Relaxed structures: Pm-3m SrTiO3(100) on F-43m CuI(100)

5 cells of SrTiO3(100) on 4 of CuI(100), with [02-1] along [01-1]; the film is strained by −3.0% and −3.0% in the plane and +2.2% along its normal. The learned potential PET-MAD placed the film on the substrate, for up to three pairs of terminations. DFT then relaxed up to 6 Å on each side of the interface, with the rest of the substrate held and the rest of the film rigid, and the same atoms of each slab alone.

The interface (28 Cu, 28 I, 75 O, 25 Sr and 25 Ti atoms), relaxed in r2SCAN+rVV10:
181
Lattice="0 8.4643 0 -8.4643 0 0 0 0 53.76" pbc="T T F"
I -0.122 2.044 7.329
I -4.119 2.051 7.341
I -8.351 6.284 7.341
I -4.354 6.276 7.329
Cu -6.357 2.865 8.138
Cu -2.124 7.097 8.138
Cu -8.445 4.155 8.824
Cu -4.258 4.162 8.83
Cu -4.213 8.387 8.824
Cu -0.026 8.394 8.83
I -2.119 4.219 10.429
I -6.351 8.452 10.429
I -6.352 4.225 10.485
I -2.12 8.457 10.485
Cu -6.348 2.116 11.953
Cu -2.116 2.116 11.953
Cu -6.348 6.348 11.953
Cu -2.116 6.348 11.953
I -4.232 2.116 13.449
I 0 2.116 13.449
I -4.232 6.348 13.449
I 0 6.348 13.449
Cu -4.232 0 14.946
Cu 0 0 14.946
Cu -4.232 4.232 14.946
Cu 0 4.232 14.946
I -6.348 0 16.442
I -2.116 0 16.442
I -6.348 4.232 16.442
I -2.116 4.232 16.442
Cu -6.348 2.116 17.938
Cu -2.116 2.116 17.938
Cu -6.348 6.348 17.938
Cu -2.116 6.348 17.938
I -4.232 2.116 19.435
I 0 2.116 19.435
I -4.232 6.348 19.435
I 0 6.348 19.435
Cu -4.232 0 20.931
Cu 0 0 20.931
Cu -4.232 4.232 20.931
Cu 0 4.232 20.931
I -6.348 0.002 22.404
I -6.349 4.229 22.404
I -2.118 4.261 22.426
I -2.116 8.432 22.423
Cu -2.131 2.114 23.845
Cu -6.358 2.115 23.924
Cu -6.342 6.348 23.89
Cu -2.112 6.348 23.985
I -0.029 1.874 25.347
I -4.227 2.349 25.354
I -8.409 6.138 25.451
I -4.279 6.558 25.454
Cu -5.105 0.289 26.595
Cu -7.646 3.942 26.597
O -5.6 0.371 28.413
O -7.173 3.818 28.419
O -2.153 2.095 28.584
O -3.791 5.442 28.612
Sr -6.385 6.33 28.627
O -0.524 7.21 28.61
Sr -8.078 1.245 28.654
Sr -4.694 2.95 28.655
Sr -1.352 4.648 28.667
Sr -2.958 8.005 28.667
O -6.387 2.095 30.445
O -3.861 1.239 30.49
Ti -2.155 2.095 30.459
O -0.449 2.95 30.492
O -5.55 4.635 30.529
O -8.075 5.47 30.494
Ti -3.846 5.479 30.483
O -4.699 7.185 30.494
Ti -0.464 7.176 30.482
O -7.223 8.02 30.523
Ti -5.542 0.4 30.573
O -1.308 0.408 30.602
Ti -7.232 3.792 30.573
O -3.003 3.781 30.602
O -2.155 6.326 30.607
O -5.544 0.418 32.495
O -7.231 3.772 32.495
Sr -1.339 4.642 32.55
Sr -2.971 8.011 32.549
Sr -8.124 1.232 32.552
O -2.155 2.095 32.555
Sr -4.651 2.958 32.553
O -3.878 5.492 32.558
Sr -6.388 6.326 32.553
O -0.431 7.162 32.557
Ti -5.541 0.402 34.517
O -1.309 0.402 34.517
O -3.848 1.248 34.517
O -6.387 2.095 34.517
Ti -2.155 2.095 34.517
O -0.462 2.941 34.517
Ti -7.234 3.788 34.517
O -3.002 3.788 34.517
O -5.541 4.634 34.517
O -8.08 5.481 34.517
Ti -3.848 5.481 34.517
O -2.155 6.327 34.517
O -4.694 7.173 34.517
Ti -0.462 7.173 34.517
O -7.234 8.02 34.517
O -5.541 0.402 36.51
Sr -8.08 1.248 36.51
O -2.155 2.095 36.51
Sr -4.694 2.941 36.51
O -7.234 3.788 36.51
Sr -1.309 4.634 36.51
O -3.848 5.481 36.51
Sr -6.387 6.327 36.51
O -0.462 7.173 36.51
Sr -3.002 8.02 36.51
Ti -5.541 0.402 38.504
O -1.309 0.402 38.504
O -3.848 1.248 38.504
O -6.387 2.095 38.504
Ti -2.155 2.095 38.504
O -0.462 2.941 38.504
Ti -7.234 3.788 38.504
O -3.002 3.788 38.504
O -5.541 4.634 38.504
O -8.08 5.481 38.504
Ti -3.848 5.481 38.504
O -2.155 6.327 38.504
O -4.694 7.173 38.504
Ti -0.462 7.173 38.504
O -7.234 8.02 38.504
O -5.541 0.402 40.497
Sr -8.08 1.248 40.497
O -2.155 2.095 40.497
Sr -4.694 2.941 40.497
O -7.234 3.788 40.497
Sr -1.309 4.634 40.497
O -3.848 5.481 40.497
Sr -6.387 6.327 40.497
O -0.462 7.173 40.497
Sr -3.002 8.02 40.497
Ti -5.545 0.4 42.458
O -1.304 0.404 42.479
O -3.846 1.249 42.481
O -6.383 2.097 42.479
Ti -2.159 2.093 42.458
O -0.46 2.942 42.481
Ti -7.238 3.785 42.458
O -2.997 3.789 42.479
O -5.539 4.635 42.481
O -8.076 5.482 42.479
Ti -3.852 5.478 42.458
O -2.153 6.327 42.481
O -4.69 7.175 42.479
Ti -0.467 7.171 42.458
O -7.232 8.02 42.481
O -5.539 0.401 44.462
Sr -8.081 1.248 44.549
O -2.153 2.094 44.462
Sr -4.695 2.941 44.549
O -7.232 3.787 44.462
Sr -1.309 4.634 44.549
O -3.846 5.48 44.462
Sr -6.388 6.327 44.549
O -0.46 7.173 44.462
Sr -3.002 8.02 44.549
Ti -5.546 0.401 46.334
Ti -2.16 2.094 46.334
Ti -7.239 3.787 46.334
Ti -3.853 5.48 46.334
Ti -0.467 7.173 46.334
O -1.299 0.403 46.451
O -3.839 1.248 46.453
O -6.378 2.096 46.451
O -0.454 2.94 46.453
O -2.992 3.789 46.451
O -5.532 4.633 46.453
O -8.071 5.481 46.451
O -2.147 6.326 46.453
O -4.685 7.174 46.451
O -7.225 8.019 46.453

The strained slab of Pm-3m SrTiO3(100) alone (75 O, 25 Sr and 25 Ti atoms), relaxed in r2SCAN+rVV10:
125
Lattice="0 8.4643 0 -8.4643 0 0 0 0 32" pbc="T T F"
O -5.543 0.4 7.046
O -2.158 2.093 7.046
O -7.236 3.786 7.046
O -3.851 5.479 7.046
O -0.465 7.171 7.046
Sr -8.082 1.248 7.216
Sr -4.697 2.941 7.216
Sr -1.311 4.634 7.216
Sr -6.39 6.327 7.216
Sr -3.004 8.02 7.216
Ti -5.543 0.401 8.997
O -1.312 0.4 9.037
O -3.85 1.246 9.037
O -6.39 2.093 9.037
Ti -2.158 2.094 8.997
O -0.465 2.939 9.037
Ti -7.236 3.787 8.997
O -3.005 3.786 9.037
O -5.543 4.632 9.037
O -8.083 5.479 9.037
Ti -3.85 5.48 8.997
O -2.157 6.325 9.037
O -4.697 7.171 9.037
Ti -0.465 7.173 8.997
O -7.236 8.018 9.037
O -5.543 0.401 11.031
O -2.158 2.094 11.031
O -7.236 3.786 11.031
O -3.851 5.479 11.031
O -0.465 7.172 11.031
Sr -8.082 1.248 11.063
Sr -4.696 2.941 11.063
Sr -1.311 4.633 11.063
Sr -6.389 6.326 11.063
Sr -3.003 8.019 11.063
Ti -5.543 0.401 13.012
O -1.311 0.401 13.012
O -3.851 1.248 13.012
O -6.39 2.094 13.012
Ti -2.158 2.094 13.012
O -0.465 2.94 13.012
Ti -7.236 3.787 13.012
O -3.004 3.787 13.012
O -5.543 4.633 13.012
O -8.083 5.48 13.012
Ti -3.851 5.48 13.012
O -2.158 6.326 13.012
O -4.697 7.173 13.012
Ti -0.465 7.173 13.012
O -7.236 8.019 13.012
O -5.543 0.401 15.005
Sr -8.083 1.248 15.005
O -2.158 2.094 15.005
Sr -4.697 2.94 15.005
O -7.236 3.787 15.005
Sr -1.311 4.633 15.005
O -3.851 5.48 15.005
Sr -6.39 6.326 15.005
O -0.465 7.173 15.005
Sr -3.004 8.019 15.005
Ti -5.543 0.401 16.998
O -1.311 0.401 16.998
O -3.851 1.248 16.998
O -6.39 2.094 16.998
Ti -2.158 2.094 16.998
O -0.465 2.94 16.998
Ti -7.236 3.787 16.998
O -3.004 3.787 16.998
O -5.543 4.633 16.998
O -8.083 5.48 16.998
Ti -3.851 5.48 16.998
O -2.158 6.326 16.998
O -4.697 7.173 16.998
Ti -0.465 7.173 16.998
O -7.236 8.019 16.998
O -5.543 0.401 18.992
Sr -8.083 1.248 18.992
O -2.158 2.094 18.992
Sr -4.697 2.94 18.992
O -7.236 3.787 18.992
Sr -1.311 4.633 18.992
O -3.851 5.48 18.992
Sr -6.39 6.326 18.992
O -0.465 7.173 18.992
Sr -3.004 8.019 18.992
Ti -5.548 0.399 20.953
O -1.307 0.403 20.974
O -3.849 1.248 20.976
O -6.386 2.096 20.974
Ti -2.162 2.092 20.953
O -0.463 2.941 20.976
Ti -7.241 3.785 20.953
O -3 3.789 20.974
O -5.542 4.634 20.976
O -8.078 5.481 20.974
Ti -3.855 5.478 20.953
O -2.156 6.327 20.976
O -4.693 7.174 20.974
Ti -0.469 7.17 20.953
O -7.234 8.02 20.976
O -5.542 0.401 22.956
Sr -8.083 1.247 23.044
O -2.156 2.093 22.956
Sr -4.697 2.94 23.044
O -7.234 3.786 22.956
Sr -1.312 4.633 23.044
O -3.849 5.479 22.956
Sr -6.39 6.326 23.044
O -0.463 7.172 22.956
Sr -3.005 8.019 23.044
Ti -5.548 0.4 24.829
Ti -2.163 2.093 24.829
Ti -7.241 3.786 24.829
Ti -3.856 5.479 24.829
Ti -0.47 7.172 24.829
O -1.302 0.402 24.946
O -3.842 1.247 24.947
O -6.381 2.095 24.946
O -0.456 2.939 24.947
O -2.995 3.788 24.946
O -5.535 4.632 24.947
O -8.074 5.481 24.946
O -2.149 6.325 24.947
O -4.688 7.173 24.946
O -7.228 8.018 24.947

The interface (28 Cu, 28 I, 75 O, 25 Sr and 25 Ti atoms), relaxed in r2SCAN+rVV10:
181
Lattice="0 8.4643 0 -8.4643 0 0 0 0 53.76" pbc="T T F"
I -0.122 2.044 7.364
I -4.119 2.051 7.377
I -8.351 6.284 7.377
I -4.354 6.276 7.364
Cu -6.357 2.865 8.174
Cu -2.124 7.097 8.174
Cu -8.445 4.155 8.859
Cu -4.258 4.162 8.866
Cu -4.213 8.387 8.859
Cu -0.026 8.394 8.866
I -6.352 4.225 10.521
I -2.119 4.219 10.465
I -6.351 8.452 10.465
I -2.12 8.457 10.521
Cu -6.348 2.116 11.989
Cu -2.116 2.116 11.989
Cu -6.348 6.348 11.989
Cu -2.116 6.348 11.989
I -4.232 2.116 13.485
I 0 2.116 13.485
I -4.232 6.348 13.485
I 0 6.348 13.485
Cu -4.232 0 14.981
Cu 0 0 14.981
Cu -4.232 4.232 14.981
Cu 0 4.232 14.981
I -6.348 0 16.478
I -2.116 0 16.478
I -6.348 4.232 16.478
I -2.116 4.232 16.478
Cu -6.348 2.116 17.974
Cu -2.116 2.116 17.974
Cu -6.348 6.348 17.974
Cu -2.116 6.348 17.974
I -4.232 2.116 19.47
I 0 2.116 19.47
I -4.232 6.348 19.47
I 0 6.348 19.47
Cu -4.232 0 20.967
Cu 0 0 20.967
Cu -4.232 4.232 20.967
Cu 0 4.232 20.967
I -6.345 0.046 22.449
I -2.113 0 22.439
I -6.349 4.243 22.477
I -2.107 4.234 22.453
Cu -2.186 2.103 23.939
Cu -2.008 6.374 23.946
Cu -6.389 2.136 24.035
Cu -6.216 6.42 23.968
I -4.111 6.042 25.418
I -8.329 6.601 25.446
I -4.254 1.976 25.473
I -0.105 2.224 25.455
Cu -5.15 8.137 26.314
Cu -0.162 4.479 26.751
O -5.751 0.088 28.124
O -1.473 4.386 28.276
O -7.462 3.567 28.415
Ti -0.683 2.581 28.547
Ti -4.08 0.96 28.553
O -2.385 1.812 28.558
Ti -5.755 4.324 28.642
O -6.554 6.05 28.555
Ti -2.394 6.021 28.602
Ti -7.449 7.689 28.586
O -3.211 7.711 28.556
O -8.256 0.973 28.67
O -4.955 2.62 28.699
O -4.042 5.13 28.661
O -0.66 6.904 28.671
Sr -1.532 0.097 30.418
Sr -3.226 3.461 30.442
Sr -8.295 5.189 30.421
Sr -4.886 6.842 30.441
O -4.155 0.856 30.465
Sr -6.623 1.81 30.464
O -0.688 2.759 30.462
O -5.842 4.342 30.516
O -2.338 5.947 30.488
O -7.288 7.753 30.476
O -8.308 0.945 32.43
O -2.375 1.787 32.425
O -0.668 6.875 32.425
O -5.759 0.112 32.545
Ti -4.071 0.935 32.481
O -4.895 2.644 32.451
Ti -0.682 2.645 32.479
O -7.447 3.467 32.504
Ti -5.762 4.332 32.502
O -1.524 4.331 32.532
O -4.068 5.183 32.456
O -6.606 6.025 32.501
Ti -2.364 6.016 32.49
Ti -7.438 7.719 32.484
O -3.21 7.711 32.467
Sr -1.524 0.098 34.455
O -4.063 0.945 34.455
Sr -6.602 1.791 34.455
O -0.677 2.637 34.455
Sr -3.217 3.484 34.455
O -5.756 4.33 34.455
Sr -8.295 5.177 34.455
O -2.37 6.023 34.455
Sr -4.91 6.87 34.455
O -7.449 7.716 34.455
O -5.756 0.098 36.449
O -8.295 0.945 36.449
Ti -4.063 0.945 36.449
O -2.37 1.791 36.449
O -4.91 2.637 36.449
Ti -0.677 2.637 36.449
O -7.449 3.484 36.449
Ti -5.756 4.33 36.449
O -1.524 4.33 36.449
O -4.063 5.177 36.449
O -6.602 6.023 36.449
Ti -2.37 6.023 36.449
O -0.677 6.87 36.449
Ti -7.449 7.716 36.449
O -3.217 7.716 36.449
Sr -1.524 0.098 38.442
O -4.063 0.945 38.442
Sr -6.602 1.791 38.442
O -0.677 2.637 38.442
Sr -3.217 3.484 38.442
O -5.756 4.33 38.442
Sr -8.295 5.177 38.442
O -2.37 6.023 38.442
Sr -4.91 6.87 38.442
O -7.449 7.716 38.442
O -5.756 0.098 40.435
O -8.295 0.945 40.435
Ti -4.063 0.945 40.435
O -2.37 1.791 40.435
O -4.91 2.637 40.435
Ti -0.677 2.637 40.435
O -7.449 3.484 40.435
Ti -5.756 4.33 40.435
O -1.524 4.33 40.435
O -4.063 5.177 40.435
O -6.602 6.023 40.435
Ti -2.37 6.023 40.435
O -0.677 6.87 40.435
Ti -7.449 7.716 40.435
O -3.217 7.716 40.435
Sr -1.52 0.099 42.38
O -4.064 0.943 42.41
Sr -6.599 1.792 42.38
O -0.678 2.636 42.41
Sr -3.213 3.485 42.38
O -5.757 4.329 42.41
Sr -8.292 5.178 42.38
O -2.371 6.022 42.41
Sr -4.906 6.871 42.38
O -7.449 7.715 42.41
O -5.756 0.095 44.409
O -8.298 0.941 44.41
Ti -4.061 0.945 44.448
O -2.37 1.788 44.409
O -4.912 2.634 44.41
Ti -0.675 2.638 44.448
O -7.449 3.481 44.409
Ti -5.754 4.331 44.448
O -1.527 4.327 44.41
O -4.063 5.174 44.409
O -6.605 6.02 44.41
Ti -2.368 6.024 44.448
O -0.678 6.866 44.409
Ti -7.447 7.717 44.448
O -3.22 7.713 44.41
Sr -1.521 0.1 46.229
Sr -6.599 1.793 46.229
Sr -3.213 3.486 46.229
Sr -8.292 5.179 46.229
Sr -4.906 6.872 46.229
O -4.064 0.942 46.396
O -0.678 2.635 46.396
O -5.757 4.328 46.396
O -2.371 6.021 46.396
O -7.449 7.713 46.396

The strained slab of Pm-3m SrTiO3(100) alone (75 O, 25 Sr and 25 Ti atoms), relaxed in r2SCAN+rVV10:
125
Lattice="0 8.4643 0 -8.4643 0 0 0 0 32" pbc="T T F"
O -5.747 0.102 7.062
O -8.286 0.95 7.061
O -2.361 1.795 7.061
O -4.9 2.643 7.061
O -7.44 3.488 7.061
O -1.515 4.335 7.06
O -4.054 5.181 7.062
O -6.593 6.028 7.06
O -0.668 6.873 7.061
O -3.208 7.721 7.061
Ti -4.056 0.951 7.164
Ti -0.67 2.644 7.164
Ti -5.749 4.337 7.164
Ti -2.363 6.029 7.164
Ti -7.441 7.722 7.164
Sr -1.516 0.103 8.938
Sr -6.595 1.796 8.939
Sr -3.209 3.489 8.939
Sr -8.288 5.182 8.939
Sr -4.902 6.875 8.939
O -4.055 0.95 9.038
O -0.67 2.643 9.038
O -5.748 4.336 9.038
O -2.362 6.029 9.038
O -7.441 7.721 9.038
O -5.75 0.105 11.03
Ti -4.056 0.95 11.042
O -8.289 0.951 11.03
O -2.364 1.798 11.03
O -4.903 2.644 11.03
Ti -0.67 2.642 11.043
O -7.442 3.491 11.03
Ti -5.749 4.335 11.043
O -1.517 4.337 11.03
O -4.057 5.184 11.03
O -6.596 6.03 11.03
Ti -2.363 6.028 11.043
O -0.671 6.877 11.03
Ti -7.442 7.721 11.043
O -3.21 7.723 11.03
Sr -1.517 0.105 13.008
O -4.057 0.951 13.008
Sr -6.596 1.798 13.008
O -0.671 2.644 13.008
Sr -3.21 3.49 13.008
O -5.749 4.337 13.008
Sr -8.289 5.183 13.008
O -2.364 6.03 13.008
Sr -4.903 6.876 13.008
O -7.442 7.723 13.008
O -5.749 0.105 15.001
O -8.289 0.951 15.001
Ti -4.057 0.951 15.001
O -2.364 1.798 15.001
O -4.903 2.644 15.001
Ti -0.671 2.644 15.001
O -7.442 3.49 15.001
Ti -5.749 4.337 15.001
O -1.517 4.337 15.001
O -4.057 5.183 15.001
O -6.596 6.03 15.001
Ti -2.364 6.03 15.001
O -0.671 6.876 15.001
Ti -7.442 7.723 15.001
O -3.21 7.723 15.001
Sr -1.517 0.105 16.995
O -4.057 0.951 16.995
Sr -6.596 1.798 16.995
O -0.671 2.644 16.995
Sr -3.21 3.49 16.995
O -5.749 4.337 16.995
Sr -8.289 5.183 16.995
O -2.364 6.03 16.995
Sr -4.903 6.876 16.995
O -7.442 7.723 16.995
O -5.749 0.105 18.988
O -8.289 0.951 18.988
Ti -4.057 0.951 18.988
O -2.364 1.798 18.988
O -4.903 2.644 18.988
Ti -0.671 2.644 18.988
O -7.442 3.49 18.988
Ti -5.749 4.337 18.988
O -1.517 4.337 18.988
O -4.057 5.183 18.988
O -6.596 6.03 18.988
Ti -2.364 6.03 18.988
O -0.671 6.876 18.988
Ti -7.442 7.723 18.988
O -3.21 7.723 18.988
Sr -1.514 0.106 20.933
Sr -6.592 1.799 20.933
Sr -3.207 3.491 20.933
Sr -8.285 5.184 20.933
Sr -4.899 6.877 20.933
O -4.057 0.95 20.962
O -0.671 2.643 20.962
O -5.75 4.336 20.962
O -2.364 6.029 20.962
O -7.443 7.721 20.962
O -5.75 0.102 22.962
O -8.292 0.948 22.963
Ti -4.054 0.952 23.001
O -2.364 1.794 22.962
O -4.906 2.641 22.963
Ti -0.668 2.645 23.001
O -7.442 3.487 22.962
Ti -5.747 4.338 23.001
O -1.52 4.334 22.963
O -4.057 5.18 22.962
O -6.599 6.027 22.963
Ti -2.361 6.031 23.001
O -0.671 6.873 22.962
Ti -7.44 7.723 23.001
O -3.213 7.719 22.963
Sr -1.514 0.107 24.782
Sr -6.593 1.8 24.782
Sr -3.207 3.493 24.782
Sr -8.285 5.185 24.782
Sr -4.9 6.878 24.782
O -4.057 0.949 24.949
O -0.671 2.642 24.949
O -5.75 4.334 24.949
O -2.364 6.027 24.949
O -7.443 7.72 24.949

The interface (28 Cu, 28 I, 75 O, 25 Sr and 25 Ti atoms), relaxed in r2SCAN+rVV10:
181
Lattice="0 8.4643 0 -8.4643 0 0 0 0 56" pbc="T T F"
I -0.016 2.108 6.766
I -4.248 6.34 6.766
Cu -0.004 0.801 8.869
Cu -0.004 3.424 8.864
Cu -4.236 5.033 8.869
Cu -4.236 7.657 8.864
I -6.351 0.002 10.086
I -6.354 4.23 10.086
I -2.119 4.234 10.086
I -2.121 8.462 10.086
Cu -6.338 2.115 11.592
Cu -2.122 2.115 11.588
Cu -6.355 6.347 11.588
Cu -2.106 6.347 11.592
I -4.232 2.116 13.092
I 0 2.116 13.092
I -4.232 6.348 13.092
I 0 6.348 13.092
Cu -4.232 0 14.588
Cu 0 0 14.588
Cu -4.232 4.232 14.588
Cu 0 4.232 14.588
I -6.348 0 16.084
I -2.116 0 16.084
I -6.348 4.232 16.084
I -2.116 4.232 16.084
Cu -6.348 2.116 17.58
Cu -2.116 2.116 17.58
Cu -6.348 6.348 17.58
Cu -2.116 6.348 17.58
I -4.232 2.116 19.077
I 0 2.116 19.077
I -4.232 6.348 19.077
I 0 6.348 19.077
Cu -4.232 0 20.573
Cu 0 0 20.573
Cu -4.232 4.232 20.573
Cu 0 4.232 20.573
I -6.348 0 22.069
I -2.116 0 22.069
I -6.348 4.232 22.069
I -2.116 4.232 22.069
Cu -6.385 2.117 23.579
Cu -2.074 2.111 23.573
Cu -6.367 6.343 23.563
Cu -2.071 6.349 23.564
I -4.228 2.116 25.039
I -4.219 6.338 25.004
I -8.463 2.158 25.144
I -8.451 6.404 25.089
Cu -5.038 0.004 26.174
Cu -3.427 4.222 26.206
Cu -7.556 0.067 26.316
Cu -0.868 4.307 26.28
I -2.23 4.446 28.362
I -6.174 8.129 28.358
O -1.962 0.7 31.346
O -3.672 4.096 31.347
O -0.263 5.785 31.35
O -5.335 7.468 31.346
O -7.041 2.411 31.351
Sr -4.502 1.555 31.487
Sr -1.103 3.23 31.507
Sr -6.197 4.943 31.493
Sr -2.805 6.635 31.492
Sr -7.903 8.328 31.508
O -6.193 0.706 33.326
Ti -1.966 0.706 33.291
O -0.269 1.551 33.335
Ti -7.037 2.401 33.288
O -2.808 2.4 33.328
O -5.346 3.245 33.34
O -7.885 4.093 33.343
Ti -3.655 4.094 33.288
O -1.962 4.937 33.329
O -4.501 5.786 33.34
Ti -0.269 5.784 33.286
O -7.041 6.634 33.334
Ti -5.348 7.478 33.296
O -1.119 7.476 33.337
O -3.657 8.326 33.336
O -1.963 0.708 35.331
O -7.039 2.396 35.334
O -3.652 4.092 35.332
O -0.27 5.786 35.334
O -5.348 7.48 35.331
Sr -4.501 1.555 35.351
Sr -1.114 3.247 35.351
Sr -6.195 4.937 35.35
Sr -2.807 6.63 35.35
Sr -7.888 8.325 35.351
O -6.194 0.707 37.307
Ti -1.962 0.707 37.307
O -0.269 1.553 37.307
Ti -7.04 2.4 37.307
O -2.808 2.4 37.307
O -5.347 3.246 37.307
O -7.887 4.093 37.307
Ti -3.655 4.093 37.307
O -1.962 4.939 37.307
O -4.501 5.785 37.307
Ti -0.269 5.785 37.307
O -7.04 6.632 37.307
Ti -5.347 7.478 37.307
O -1.115 7.478 37.307
O -3.655 8.325 37.307
O -1.962 0.707 39.3
Sr -4.501 1.553 39.3
O -7.04 2.4 39.3
Sr -1.115 3.246 39.3
O -3.655 4.093 39.3
Sr -6.194 4.939 39.3
O -0.269 5.785 39.3
Sr -2.808 6.632 39.3
O -5.347 7.478 39.3
Sr -7.887 8.325 39.3
O -6.194 0.707 41.293
Ti -1.962 0.707 41.293
O -0.269 1.553 41.293
Ti -7.04 2.4 41.293
O -2.808 2.4 41.293
O -5.347 3.246 41.293
O -7.887 4.093 41.293
Ti -3.655 4.093 41.293
O -1.962 4.939 41.293
O -4.501 5.785 41.293
Ti -0.269 5.785 41.293
O -7.04 6.632 41.293
Ti -5.347 7.478 41.293
O -1.115 7.478 41.293
O -3.655 8.325 41.293
O -1.962 0.707 43.287
Sr -4.501 1.553 43.287
O -7.04 2.4 43.287
Sr -1.115 3.246 43.287
O -3.655 4.093 43.287
Sr -6.194 4.939 43.287
O -0.269 5.785 43.287
Sr -2.808 6.632 43.287
O -5.347 7.478 43.287
Sr -7.887 8.325 43.287
Ti -1.966 0.705 45.248
Ti -7.045 2.397 45.248
Ti -3.659 4.09 45.248
Ti -0.273 5.783 45.248
Ti -5.352 7.476 45.248
O -6.189 0.709 45.269
O -0.267 1.554 45.27
O -2.804 2.401 45.269
O -5.345 3.247 45.27
O -7.882 4.094 45.269
O -1.96 4.939 45.27
O -4.497 5.787 45.269
O -7.038 6.632 45.27
O -1.111 7.48 45.269
O -3.652 8.325 45.27
O -1.96 0.706 47.251
Sr -4.501 1.553 47.339
O -7.038 2.399 47.251
Sr -1.116 3.246 47.339
O -3.652 4.092 47.251
Sr -6.194 4.939 47.339
O -0.267 5.785 47.251
Sr -2.809 6.632 47.339
O -5.345 7.478 47.251
Sr -7.887 8.324 47.339
Ti -1.966 0.706 49.124
Ti -7.045 2.399 49.124
Ti -3.659 4.092 49.124
Ti -0.274 5.785 49.124
Ti -5.352 7.477 49.124
O -6.185 0.708 49.241
O -0.26 1.552 49.242
O -2.799 2.401 49.241
O -5.339 3.245 49.242
O -7.877 4.093 49.241
O -1.953 4.938 49.242
O -4.492 5.786 49.241
O -7.032 6.631 49.242
O -1.106 7.479 49.241
O -3.646 8.324 49.242
